Relaxed surfaces of TiIrGe (Pnma)

Miller indices refer to the conventional cell with roughly a = 6.3 Å, b = 3.9 Å, c = 7.4 Å. A slab's termination, or an adsorbate's site, needn't be the most stable one. Unless it was free, the lattice is the bulk crystal's, which may come from another functional.

A (100) slab (8 Ge, 8 Ir and 8 Ti atoms), relaxed in RPBE:
24
Lattice="4.001 0 0 0 7.4575 0 0 0 27.0584" pbc="T T F"
Ti 1 6.058 7.847
Ge 3.001 4.49 7.91
Ge 1 0.991 8.766
Ir 1 3.442 8.801
Ir 3.001 6.92 9.313
Ti 3.001 2.305 10.146
Ti 1 5.057 10.618
Ir 1 0.429 11.386
Ge 3.001 6.532 11.827
Ge 1 2.756 12.064
Ir 3.001 4.145 12.498
Ti 3.001 1.361 13.355
Ti 1 6.096 13.704
Ir 1 3.312 14.56
Ge 3.001 4.701 14.994
Ge 1 0.926 15.232
Ir 3.001 7.028 15.672
Ti 3.001 2.4 16.441
Ti 1 5.153 16.912
Ir 1 0.537 17.746
Ir 3.001 4.015 18.257
Ge 3.001 6.466 18.292
Ge 1 2.968 19.148
Ti 3.001 1.4 19.212

A (100) slab with H added as an adsorbate (16 Ge, 1 H, 16 Ir and 16 Ti atoms), relaxed in RPBE with the first 34 atoms held:
49
Lattice="-8.0021 0 0 -4.001 -7.4575 0 0 0 27.0584" pbc="T T F"
Ti -7.002 -1.4 6.597
Ti -3.001 -1.4 6.597
Ge -9.002 -2.968 6.66
Ge -5.001 -2.968 6.66
Ge -11.003 -6.466 7.516
Ge -7.002 -6.466 7.516
Ir -7.002 -4.015 7.551
Ir -3.001 -4.015 7.551
Ir -5.001 -0.537 8.063
Ir -1 -0.537 8.063
Ti -9.002 -5.153 8.896
Ti -5.001 -5.153 8.896
Ti -7.002 -2.4 9.368
Ti -3.001 -2.4 9.368
Ir -11.003 -7.028 10.136
Ir -7.002 -7.028 10.136
Ge -5.001 -0.926 10.577
Ge -1 -0.926 10.577
Ge -7.002 -4.701 10.814
Ge -3.001 -4.701 10.814
Ir -9.002 -3.312 11.248
Ir -5.001 -3.312 11.248
Ti -9.002 -6.096 12.105
Ti -5.001 -6.096 12.105
Ti -7.002 -1.361 12.454
Ti -3.001 -1.361 12.454
Ir -7.002 -4.145 13.31
Ir -3.001 -4.145 13.31
Ge -9.002 -2.756 13.744
Ge -5.001 -2.756 13.744
Ge -11.003 -6.532 13.982
Ge -7.002 -6.532 13.982
Ir -5.001 -0.429 14.422
Ir -1 -0.429 14.422
Ti -9.002 -5.065 15.204
Ti -5.001 -5.09 15.252
Ti -6.999 -2.288 15.663
Ti -3.003 -2.288 15.663
Ir -10.98 -6.933 16.476
Ir -7.025 -6.933 16.476
Ir -9.002 -3.409 16.984
Ir -5.001 -3.4 17.005
Ge -1 -0.942 17.01
Ge -5.001 -0.966 17.062
Ge -6.996 -4.522 17.781
Ge -3.007 -4.522 17.781
Ti -9.002 -6.043 18.014
Ti -5.001 -6.071 18.144
H -5.001 -6.486 19.851

A (100) slab with H added as an adsorbate (16 Ge, 1 H, 16 Ir and 16 Ti atoms), relaxed in RPBE with the first 34 atoms held:
49
Lattice="-8.0021 0 0 -4.001 -7.4575 0 0 0 27.0584" pbc="T T F"
Ti -7.002 -1.4 6.597
Ti -3.001 -1.4 6.597
Ge -9.002 -2.968 6.66
Ge -5.001 -2.968 6.66
Ge -11.003 -6.466 7.516
Ge -7.002 -6.466 7.516
Ir -7.002 -4.015 7.551
Ir -3.001 -4.015 7.551
Ir -5.001 -0.537 8.063
Ir -1 -0.537 8.063
Ti -9.002 -5.153 8.896
Ti -5.001 -5.153 8.896
Ti -7.002 -2.4 9.368
Ti -3.001 -2.4 9.368
Ir -11.003 -7.028 10.136
Ir -7.002 -7.028 10.136
Ge -5.001 -0.926 10.577
Ge -1 -0.926 10.577
Ge -7.002 -4.701 10.814
Ge -3.001 -4.701 10.814
Ir -9.002 -3.312 11.248
Ir -5.001 -3.312 11.248
Ti -9.002 -6.096 12.105
Ti -5.001 -6.096 12.105
Ti -7.002 -1.361 12.454
Ti -3.001 -1.361 12.454
Ir -7.002 -4.145 13.31
Ir -3.001 -4.145 13.31
Ge -9.002 -2.756 13.744
Ge -5.001 -2.756 13.744
Ge -11.003 -6.532 13.982
Ge -7.002 -6.532 13.982
Ir -5.001 -0.429 14.422
Ir -1 -0.429 14.422
Ti -9.002 -5.072 15.188
Ti -5.001 -5.095 15.246
Ti -6.946 -2.254 15.667
Ti -3.056 -2.254 15.667
Ir -11.024 -6.909 16.466
Ir -6.98 -6.909 16.466
Ir -9.002 -3.399 16.95
Ge -1 -0.973 17.057
Ge -5.001 -0.873 17.097
Ir -5.002 -3.27 17.163
Ge -7 -4.498 17.751
Ge -3.003 -4.497 17.752
Ti -5.001 -6.055 17.981
Ti -9.003 -5.982 18.002
H -5.002 -3.081 18.787

A (100) slab with CH3 added as an adsorbate (1 C, 16 Ge, 3 H, 16 Ir and 16 Ti atoms), relaxed in RPBE with the first 34 atoms held:
52
Lattice="-8.0021 0 0 -4.001 -7.4575 0 0 0 27.0584" pbc="T T F"
Ti -7.002 -1.4 6.597
Ti -3.001 -1.4 6.597
Ge -9.002 -2.968 6.66
Ge -5.001 -2.968 6.66
Ge -11.003 -6.466 7.516
Ge -7.002 -6.466 7.516
Ir -7.002 -4.015 7.551
Ir -3.001 -4.015 7.551
Ir -5.001 -0.537 8.063
Ir -1 -0.537 8.063
Ti -9.002 -5.153 8.896
Ti -5.001 -5.153 8.896
Ti -7.002 -2.4 9.368
Ti -3.001 -2.4 9.368
Ir -11.003 -7.028 10.136
Ir -7.002 -7.028 10.136
Ge -5.001 -0.926 10.577
Ge -1 -0.926 10.577
Ge -7.002 -4.701 10.814
Ge -3.001 -4.701 10.814
Ir -9.002 -3.312 11.248
Ir -5.001 -3.312 11.248
Ti -9.002 -6.096 12.105
Ti -5.001 -6.096 12.105
Ti -7.002 -1.361 12.454
Ti -3.001 -1.361 12.454
Ir -7.002 -4.145 13.31
Ir -3.001 -4.145 13.31
Ge -9.002 -2.756 13.744
Ge -5.001 -2.756 13.744
Ge -11.003 -6.532 13.982
Ge -7.002 -6.532 13.982
Ir -5.001 -0.429 14.422
Ir -1 -0.429 14.422
Ti -5.001 -5.064 15.204
Ti -9.002 -5.11 15.283
Ti -7 -2.283 15.668
Ti -3.002 -2.283 15.668
Ir -11.038 -6.93 16.467
Ir -6.967 -6.93 16.467
Ir -9.003 -3.391 17.017
Ir -5.001 -3.392 16.991
Ge -5.001 -0.915 17.01
Ge -1 -0.966 17.076
Ge -7.011 -4.545 17.742
Ge -2.992 -4.545 17.742
Ti -5.001 -6.043 18.009
Ti -9.003 -6.082 18.239
C -9.003 -6.574 20.302
H -9.895 -7.173 20.556
H -8.111 -7.172 20.556
H -9.004 -5.663 20.923

A (100) slab (16 Ge, 16 Ir and 16 Ti atoms), relaxed in RPBE with the first 34 atoms held:
48
Lattice="-8.0021 0 0 -4.001 -7.4575 0 0 0 27.0584" pbc="T T F"
Ti -7.002 -1.4 6.597
Ti -3.001 -1.4 6.597
Ge -9.002 -2.968 6.66
Ge -5.001 -2.968 6.66
Ge -11.003 -6.466 7.516
Ge -7.002 -6.466 7.516
Ir -7.002 -4.015 7.551
Ir -3.001 -4.015 7.551
Ir -5.001 -0.537 8.063
Ir -1 -0.537 8.063
Ti -9.002 -5.153 8.896
Ti -5.001 -5.153 8.896
Ti -7.002 -2.4 9.368
Ti -3.001 -2.4 9.368
Ir -11.003 -7.028 10.136
Ir -7.002 -7.028 10.136
Ge -5.001 -0.926 10.577
Ge -1 -0.926 10.577
Ge -7.002 -4.701 10.814
Ge -3.001 -4.701 10.814
Ir -9.002 -3.312 11.248
Ir -5.001 -3.312 11.248
Ti -9.002 -6.096 12.105
Ti -5.001 -6.096 12.105
Ti -7.002 -1.361 12.454
Ti -3.001 -1.361 12.454
Ir -7.002 -4.145 13.31
Ir -3.001 -4.145 13.31
Ge -9.002 -2.756 13.744
Ge -5.001 -2.756 13.744
Ge -11.003 -6.532 13.982
Ge -7.002 -6.532 13.982
Ir -5.001 -0.429 14.422
Ir -1 -0.429 14.422
Ti -9.002 -5.059 15.191
Ti -5.001 -5.059 15.191
Ti -7.002 -2.308 15.662
Ti -3.001 -2.308 15.662
Ir -11.003 -6.921 16.497
Ir -7.002 -6.921 16.497
Ir -9.002 -3.441 17.007
Ir -5.001 -3.441 17.007
Ge -5.001 -0.993 17.043
Ge -1 -0.993 17.043
Ge -7.002 -4.489 17.902
Ge -3.001 -4.489 17.903
Ti -9.002 -6.06 17.962
Ti -5.001 -6.06 17.964
